Relaxed structures: P42/mnm MnF2(100) on Fd-3m Si(111)

4 cells of MnF2(100) on 5 of Si(111), with [001] along [1-21]; the film is strained by +1.1% and −0.7% in the plane and −0.2% along its normal. The learned potential PET-MAD placed the film on the substrate, for up to three pairs of terminations. DFT then relaxed up to 6 Å on each side of the interface, with the rest of the substrate held and the rest of the film rigid, and the same atoms of each slab alone.

The strained slab of P42/mnm MnF2(100) alone (64 F and 32 Mn atoms), relaxed in r2SCAN+rVV10:
96
Lattice="0 6.6516 0 -9.6007 -3.3258 0 0 0 32" pbc="T T F"
F -7.337 -0.5 6.62
F -2.537 -0.505 6.622
F -7.337 2.826 6.62
F -2.537 2.821 6.622
Mn -6.639 -2.163 7.523
Mn -6.639 1.163 7.523
Mn -1.839 1.158 7.526
Mn -1.839 4.484 7.526
F -5.577 -0.502 8.439
F -5.577 2.824 8.439
F -0.774 2.822 8.438
F -0.774 6.147 8.438
F -8.013 -2.163 9.049
F -8.013 1.163 9.049
F -3.213 1.161 9.05
F -3.213 4.487 9.05
Mn -8.977 -0.5 9.966
Mn -4.178 -0.502 9.966
Mn -8.977 2.825 9.966
Mn -4.178 2.824 9.966
F -5.112 1.161 10.904
F -0.311 1.162 10.904
F -5.112 4.487 10.904
F -0.311 4.488 10.904
F -7.506 -0.502 11.438
F -2.707 -0.502 11.439
F -7.506 2.824 11.438
F -2.707 2.824 11.439
Mn -6.559 -2.165 12.381
Mn -6.559 1.161 12.381
Mn -1.759 1.161 12.381
Mn -1.759 4.487 12.381
F -5.618 -0.502 13.327
F -5.618 2.824 13.327
F -0.818 2.824 13.327
F -0.818 6.149 13.327
F -8.018 -2.165 13.848
F -8.018 1.161 13.848
F -3.218 1.161 13.848
F -3.218 4.487 13.848
Mn -8.96 -0.502 14.794
Mn -4.159 -0.502 14.794
Mn -8.96 2.824 14.794
Mn -4.159 2.824 14.794
F -5.1 1.161 15.74
F -0.3 1.161 15.74
F -5.1 4.487 15.74
F -0.3 4.487 15.74
F -7.5 -0.502 16.26
F -2.7 -0.502 16.26
F -7.5 2.824 16.26
F -2.7 2.824 16.26
Mn -6.559 -2.165 17.206
Mn -6.559 1.161 17.206
Mn -1.759 1.161 17.206
Mn -1.759 4.487 17.206
F -5.618 -0.502 18.152
F -5.618 2.824 18.152
F -0.818 2.824 18.152
F -0.818 6.149 18.152
F -8.018 -2.165 18.673
F -8.018 1.161 18.673
F -3.218 1.161 18.673
F -3.218 4.487 18.673
Mn -8.96 -0.502 19.619
Mn -4.159 -0.502 19.619
Mn -8.96 2.824 19.619
Mn -4.159 2.824 19.619
F -5.1 1.161 20.565
F -0.3 1.161 20.565
F -5.1 4.487 20.565
F -0.3 4.487 20.565
F -7.5 -0.502 21.086
F -2.7 -0.502 21.086
F -7.5 2.824 21.086
F -2.7 2.824 21.086
Mn -6.559 -2.165 22.032
Mn -6.559 1.161 22.032
Mn -1.759 1.161 22.032
Mn -1.759 4.487 22.032
F -5.618 -0.502 22.978
F -5.618 2.824 22.978
F -0.818 2.824 22.978
F -0.818 6.149 22.978
F -8.018 -2.165 23.498
F -8.018 1.161 23.498
F -3.218 1.161 23.498
F -3.218 4.487 23.498
Mn -8.96 -0.502 24.445
Mn -4.159 -0.502 24.445
Mn -8.96 2.824 24.445
Mn -4.159 2.824 24.445
F -5.1 1.161 25.391
F -0.3 1.161 25.391
F -5.1 4.487 25.391
F -0.3 4.487 25.391
